Computed properties of CaPt3CuB (P6/mmm)

CaPt3CuB was built from CaNi3CuB (P6/mmm; itself a constructed crystal) by replacing Ni by Pt.

Method
VASP relaxed the cell in PBEsol, with PBE PAW potentials (B, Ca_sv, Cu, Pt), a 520 eV cutoff, Gaussian smearing of 0.1 eV. A copy was also relaxed with the machine-learned potential SevenNet-0 and r2SCAN (VASP).

Computing times, on virtual CPUs of a shared AMD EPYC server
Method | k-points | One run
PBEsol (VASP) | 7×7×5 | 2.7 min on 2 CPUs
r2SCAN (VASP) | 7×7×5 | 2.5 min on 12 CPUs
OFR2 (VASP) | 7×7×5 | 3 min on 8 CPUs
SevenNet-0 | n/a | under 1 s on 1 CPU
One run is the wall time to compute the 12-atom cell from scratch, at fixed geometry with those k-points, plus any analysis of its bands, orbitals and charges, which differs between methods.

The density of states is a broadened average over interpolated bands, and can be 20% or more from the value at the Fermi level itself.

Structure
The crystal is hexagonal (P6/mmm). Its primitive cell in POSCAR format:
CaPt3CuB
1.0
5.4525 0 0
-2.7262 4.722 0
0 0 7.1327
B Ca Pt Cu
2 2 6 2
Direct
0.3333 0.6667 0.5
0.6667 0.3333 0.5
0 0 0
0 0 0.5
0.5 0 0.2904
0.5 0 0.7096
0.5 0.5 0.2904
0.5 0.5 0.7096
0 0.5 0.2904
0 0.5 0.7096
0.3333 0.6667 0
0.6667 0.3333 0

Properties
Property | PBEsol | SevenNet-0 | r2SCAN
Formation energy (eV/atom) | −0.654 | −0.648 | −0.716
Volume per atom (Å³) | 15.30 | 16.06 | 15.58
Bulk modulus (GPa) | n/a | 148 | n/a
Density of states within 0.4 eV of E_F (states/eV per atom) | 0.27 | n/a | 0.25

It has no band gap in PBEsol.

Stability
At 0 K, SevenNet-0 finds no imaginary vibration in a supercell of 48 atoms.